Relaxed crystal structures

HfN (P63/mmc), relaxed in PBEsol:
{"group": "P6_3/mmc", "cell": {"a": 3.127, "c": 5.391}, "sites": [["Hf", "2c", "1/3", "2/3", 0.25], ["N", "2a", 0, 0, 0]]}
